Relaxed structures: Fm-3m Cu(100) on Fm-3m VN(100)

13 cells of Cu(100) on 10 of VN(100), with [05-1] along [01-2]; the film is strained by +0.7% and +0.7% in the plane and −1.0% along its normal. The learned potential PET-MAD placed the film on the substrate, for up to three pairs of terminations. DFT then relaxed up to 6 Å on each side of the interface, with the rest of the substrate held and the rest of the film rigid, and the same atoms of each slab alone.

The interface (91 Cu, 60 N and 60 V atoms), relaxed in r2SCAN+rVV10:
211
Lattice="2.8987 8.6962 0 -8.6962 2.8987 0 0 0 36" pbc="T T F"
N -8.692 2.902 6.51
N -5.793 2.902 6.51
N -2.894 2.902 6.51
N 0.005 2.902 6.51
N -5.793 5.801 6.51
N -2.894 5.801 6.51
N 0.005 5.801 6.51
N -5.793 8.699 6.51
N -2.894 8.699 6.51
N 0.005 8.699 6.51
V -4.348 1.45 6.758
V -1.449 1.45 6.758
V -7.246 4.349 6.758
V -4.348 4.349 6.758
V -1.449 4.349 6.758
V 1.45 4.349 6.758
V -4.348 7.248 6.758
V -1.449 7.248 6.758
V 1.45 7.248 6.758
V -4.348 10.147 6.758
V -5.795 2.895 8.56
V -2.897 2.895 8.56
V 0.002 2.895 8.56
V -5.795 5.794 8.56
V -2.897 5.794 8.56
V 0.002 5.794 8.56
V -5.795 8.693 8.56
V -2.897 8.693 8.56
V 0.002 8.693 8.56
V -5.795 11.591 8.56
N -1.445 1.447 8.671
N -7.243 4.346 8.671
N -4.344 4.346 8.671
N -1.445 4.346 8.671
N -7.243 7.245 8.671
N -4.344 7.245 8.671
N -1.445 7.245 8.671
N 1.453 7.245 8.671
N -4.344 10.143 8.671
N -1.445 10.143 8.671
N 0 0 10.706
V -4.348 1.449 10.706
V -1.449 1.449 10.706
N -5.798 2.899 10.706
N -2.899 2.899 10.706
N 0 2.899 10.706
V -7.247 4.348 10.706
V -4.348 4.348 10.706
V -1.449 4.348 10.706
V 1.449 4.348 10.706
N -5.797 5.797 10.706
N -2.899 5.798 10.706
N 0 5.798 10.706
V -4.348 7.247 10.706
V -1.449 7.247 10.706
V 1.449 7.247 10.706
N -5.798 8.696 10.706
N -2.899 8.696 10.706
N 0 8.696 10.706
V -4.348 10.146 10.706
V -3.065 2.943 12.659
V -5.755 2.954 12.673
V -0.029 3.111 12.66
N -7.331 4.321 12.731
N -1.562 4.379 12.742
V -5.827 5.599 12.697
V 0.03 5.581 12.658
V -2.867 5.989 12.697
N -7.132 7.212 12.744
N -1.366 7.272 12.726
V -5.626 8.643 12.663
V -2.942 8.642 12.674
V 0.215 8.68 12.679
V 2.681 8.71 12.68
N -1.454 10.102 12.743
N -4.342 10.187 12.74
N -1.462 1.578 12.758
N -4.327 4.388 12.803
N 1.465 7.114 12.754
N -4.363 7.2 12.805
N 0.08 2.92 14.741
N -0.077 5.771 14.737
V -1.386 1.51 14.848
N -5.818 2.889 14.764
N -2.914 2.885 14.78
V -7.254 4.373 14.82
N -5.789 5.824 14.784
N -2.905 5.766 14.788
V -1.437 7.211 14.822
V 1.383 7.184 14.839
N -5.779 8.707 14.781
N -2.869 8.694 14.763
N 0.02 8.707 14.76
N 2.885 8.679 14.762
V -4.349 10.103 14.846
V -4.333 1.474 14.857
V -1.439 4.188 14.871
V -4.384 4.333 14.939
V 1.441 4.507 14.871
V -4.313 7.258 14.94
V -0.089 2.76 16.731
V -5.746 2.937 16.727
V -5.748 5.627 16.733
V 0.108 5.922 16.731
V -2.943 5.959 16.74
V -2.949 8.653 16.727
V 2.8 8.651 16.712
V 0.098 8.75 16.714
V -3.088 2.908 16.76
N -1.442 4.364 16.761
N -7.25 7.223 16.771
V -5.602 8.66 16.765
N -1.5 1.483 16.923
N -7.274 4.349 16.918
N -1.412 7.235 16.895
N 1.501 7.218 16.906
N -4.333 10.193 16.947
N -4.287 4.377 17.036
N -4.399 7.203 17.041
N -1.471 10.085 16.959
Cu 0.023 4.289 19.015
Cu -3.575 4.672 19.015
Cu -7.141 5.083 18.982
Cu -1.524 6.363 19.004
Cu -5.089 6.798 19.03
Cu -1.162 9.873 18.972
Cu -4.607 10.297 18.966
Cu -1.947 2.686 19.104
Cu -6.702 8.765 19.134
Cu -0.449 0.699 19.2
Cu 0.495 7.853 19.159
Cu -5.557 3.166 19.293
Cu -3.103 8.291 19.281
Cu -0.182 2.529 20.814
Cu -3.724 2.938 20.837
Cu -1.767 4.519 20.778
Cu -5.352 5.012 20.816
Cu 0.217 6.04 20.817
Cu -3.309 6.449 20.816
Cu -6.894 6.931 20.785
Cu -4.926 8.528 20.845
Cu -2.25 0.934 20.852
Cu -7.361 3.374 20.871
Cu 2.28 7.621 20.862
Cu -1.293 8.088 20.859
Cu -2.881 10.074 20.888
Cu -0.44 0.73 22.587
Cu -1.97 2.731 22.58
Cu -5.544 3.188 22.574
Cu 0.017 4.281 22.577
Cu -3.551 4.721 22.582
Cu -7.121 5.178 22.59
Cu -1.539 6.28 22.586
Cu -5.107 6.739 22.583
Cu 0.473 7.832 22.59
Cu -3.11 8.268 22.575
Cu -6.691 8.725 22.581
Cu -1.097 9.865 22.61
Cu -4.663 10.292 22.613
Cu -2.211 0.935 24.343
Cu -0.205 2.496 24.343
Cu -3.772 2.942 24.343
Cu -7.34 3.388 24.343
Cu -1.766 4.503 24.343
Cu -5.333 4.949 24.343
Cu 0.241 6.064 24.343
Cu -3.326 6.51 24.343
Cu -6.894 6.956 24.343
Cu 2.248 7.625 24.343
Cu -1.319 8.071 24.343
Cu -4.887 8.517 24.343
Cu -2.88 10.078 24.343
Cu -0.428 0.713 26.078
Cu -1.989 2.72 26.078
Cu -5.556 3.166 26.078
Cu 0.018 4.281 26.078
Cu -3.55 4.727 26.078
Cu -7.117 5.173 26.078
Cu -1.543 6.288 26.078
Cu -5.11 6.734 26.078
Cu 0.464 7.849 26.078
Cu -3.104 8.295 26.078
Cu -6.671 8.741 26.078
Cu -1.097 9.856 26.078
Cu -4.664 10.302 26.078
Cu -2.214 0.935 27.839
Cu -0.207 2.496 27.839
Cu -3.775 2.942 27.839
Cu -7.343 3.388 27.839
Cu -1.768 4.503 27.839
Cu -5.336 4.948 27.839
Cu 0.239 6.063 27.839
Cu -3.329 6.509 27.839
Cu -6.896 6.955 27.839
Cu 2.246 7.624 27.839
Cu -1.322 8.07 27.839
Cu -4.89 8.516 27.839
Cu -2.883 10.077 27.839
Cu -0.431 0.711 29.538
Cu -1.992 2.718 29.538
Cu -5.559 3.164 29.538
Cu 0.015 4.279 29.538
Cu -3.553 4.725 29.538
Cu -7.12 5.171 29.538
Cu -1.546 6.286 29.538
Cu -5.113 6.732 29.538
Cu 0.461 7.847 29.538
Cu -3.107 8.293 29.538
Cu -6.674 8.739 29.538
Cu -1.1 9.854 29.538
Cu -4.667 10.299 29.538

The slab of Fm-3m VN(100) alone (60 N and 60 V atoms), relaxed in r2SCAN+rVV10:
120
Lattice="2.8987 8.6962 0 -8.6962 2.8987 0 0 0 24" pbc="T T F"
N -8.692 2.902 6.772
N -5.793 2.902 6.772
N -2.894 2.902 6.772
N 0.005 2.902 6.772
N -5.793 5.801 6.772
N -2.894 5.801 6.772
N 0.005 5.801 6.772
N -5.793 8.699 6.772
N -2.894 8.699 6.772
N 0.005 8.699 6.772
V -4.348 1.45 7.02
V -1.449 1.45 7.02
V -7.246 4.349 7.02
V -4.348 4.349 7.02
V -1.449 4.349 7.02
V 1.45 4.349 7.02
V -4.348 7.248 7.02
V -1.449 7.248 7.02
V 1.45 7.248 7.02
V -4.348 10.147 7.02
V -5.795 2.895 8.822
V -2.897 2.895 8.822
V 0.002 2.895 8.822
V -5.795 5.794 8.822
V -2.897 5.794 8.822
V 0.002 5.794 8.822
V -5.795 8.693 8.822
V -2.897 8.693 8.822
V 0.002 8.693 8.822
V -5.795 11.591 8.822
N -1.445 1.447 8.933
N -7.243 4.346 8.933
N -4.344 4.346 8.933
N -1.445 4.346 8.933
N -7.243 7.245 8.933
N -4.344 7.245 8.933
N -1.445 7.245 8.933
N 1.453 7.245 8.933
N -4.344 10.143 8.933
N -1.445 10.143 8.933
N 0 0 10.967
V -4.348 1.449 10.967
V -1.449 1.449 10.967
N -5.798 2.899 10.967
N -2.899 2.899 10.967
N 0 2.899 10.967
V -7.247 4.348 10.967
V -4.348 4.348 10.967
V -1.449 4.348 10.967
V 1.449 4.348 10.967
N -5.797 5.797 10.967
N -2.899 5.798 10.967
N 0 5.798 10.967
V -4.348 7.247 10.967
V -1.449 7.247 10.967
V 1.449 7.247 10.967
N -5.798 8.696 10.967
N -2.899 8.696 10.967
N 0 8.696 10.967
V -4.348 10.146 10.967
V -0.05 0.098 12.938
V -0.024 2.699 12.938
V -3.136 2.883 12.914
V -2.65 5.813 12.899
V -0.169 5.776 12.931
V -5.754 5.964 12.95
V -5.743 8.612 12.943
V -3.015 8.704 12.921
V 0.11 8.672 12.915
N -1.537 1.476 13.049
V -5.61 2.923 12.951
N -1.466 4.224 13.005
N -7.168 4.338 12.999
N 1.389 4.352 13.002
N -4.316 4.468 13.035
N -4.268 7.213 13.044
N 1.465 7.205 13.021
N -1.418 7.341 13.044
N -4.36 10.198 12.983
N -1.477 10.048 13.052
N -5.781 2.957 15.027
N 0.038 2.98 15.009
N -5.913 5.802 15.021
N -2.807 5.795 15.018
N -0.08 5.847 15.005
N -2.937 8.631 15.046
N -5.681 8.65 15.014
V -4.236 10.107 15.04
N -5.816 11.503 15.006
N -2.924 2.884 15.074
V -7.398 4.328 15.063
V -1.447 4.33 15.081
V -4.36 4.498 15.122
V 1.428 4.52 15.082
V 1.492 7.102 15.132
N 0.057 8.716 15.086
V -1.346 1.482 15.157
V -4.33 7.031 15.175
V -1.437 7.366 15.171
V -1.51 10.089 15.152
V -0.043 0.113 16.916
V -5.722 2.874 16.923
V 0.034 2.91 16.927
V -5.72 5.778 16.932
V 0.033 5.792 16.935
V -5.909 8.732 16.924
V -2.974 2.842 16.965
V -2.856 5.787 16.959
V -2.847 8.732 16.972
V -0.034 8.659 16.985
N -7.229 4.329 17.141
N -4.346 10.16 17.096
N -1.467 1.484 17.224
N -4.311 4.349 17.235
N -1.441 4.316 17.163
N -7.231 7.235 17.185
N -4.338 7.267 17.186
N 1.451 7.287 17.23
N -1.449 7.217 17.264
N -1.447 10.113 17.286

The strained slab of Fm-3m Cu(100) alone (91 Cu atoms), relaxed in r2SCAN+rVV10:
91
Lattice="2.8987 8.6962 0 -8.6962 2.8987 0 0 0 24" pbc="T T F"
Cu -0.486 0.546 6.769
Cu -2.048 2.552 6.769
Cu -5.615 2.998 6.77
Cu -0.041 4.114 6.769
Cu -3.609 4.559 6.769
Cu -7.176 5.005 6.769
Cu -1.602 6.122 6.769
Cu -5.169 6.567 6.769
Cu 0.405 7.683 6.769
Cu -3.162 8.129 6.77
Cu -6.73 8.574 6.769
Cu -1.156 9.689 6.77
Cu -4.723 10.135 6.77
Cu -2.27 0.769 8.482
Cu -0.263 2.33 8.48
Cu -3.831 2.776 8.482
Cu -7.399 3.223 8.481
Cu -1.824 4.337 8.48
Cu -5.392 4.783 8.48
Cu 0.182 5.898 8.48
Cu -3.385 6.344 8.48
Cu -6.953 6.79 8.48
Cu 2.189 7.459 8.481
Cu -1.378 7.905 8.481
Cu -4.946 8.351 8.481
Cu -2.939 9.912 8.482
Cu -0.486 0.547 10.241
Cu -2.047 2.554 10.241
Cu -5.615 3 10.241
Cu -0.04 4.114 10.241
Cu -3.608 4.56 10.241
Cu -7.176 5.006 10.241
Cu -1.601 6.121 10.241
Cu -5.169 6.567 10.241
Cu 0.406 7.681 10.241
Cu -3.162 8.127 10.241
Cu -6.73 8.573 10.241
Cu -1.155 9.689 10.241
Cu -4.723 10.135 10.241
Cu -2.269 0.769 12.002
Cu -0.263 2.33 12.002
Cu -3.83 2.776 12.002
Cu -7.398 3.222 12.002
Cu -1.824 4.337 12.002
Cu -5.391 4.783 12.002
Cu 0.183 5.898 12.002
Cu -3.384 6.344 12.002
Cu -6.952 6.79 12.002
Cu 2.19 7.459 12.002
Cu -1.378 7.905 12.002
Cu -4.945 8.351 12.002
Cu -2.938 9.912 12.002
Cu -0.486 0.547 13.736
Cu -2.047 2.554 13.736
Cu -5.614 3 13.736
Cu -0.04 4.115 13.736
Cu -3.608 4.561 13.736
Cu -7.175 5.007 13.736
Cu -1.601 6.122 13.736
Cu -5.169 6.568 13.736
Cu 0.406 7.683 13.736
Cu -3.162 8.129 13.736
Cu -6.729 8.575 13.736
Cu -1.155 9.69 13.736
Cu -4.723 10.136 13.736
Cu -2.272 0.769 15.498
Cu -0.265 2.33 15.498
Cu -3.833 2.776 15.498
Cu -7.401 3.222 15.498
Cu -1.826 4.337 15.498
Cu -5.394 4.782 15.498
Cu 0.181 5.897 15.498
Cu -3.387 6.343 15.498
Cu -6.955 6.789 15.498
Cu 2.188 7.458 15.498
Cu -1.38 7.904 15.498
Cu -4.948 8.35 15.498
Cu -2.941 9.911 15.498
Cu -0.489 0.545 17.197
Cu -2.05 2.552 17.197
Cu -5.618 2.998 17.197
Cu -0.043 4.113 17.197
Cu -3.611 4.559 17.197
Cu -7.178 5.005 17.197
Cu -1.604 6.12 17.197
Cu -5.171 6.566 17.197
Cu 0.403 7.681 17.197
Cu -3.165 8.127 17.197
Cu -6.732 8.573 17.197
Cu -1.158 9.688 17.197
Cu -4.726 10.133 17.197
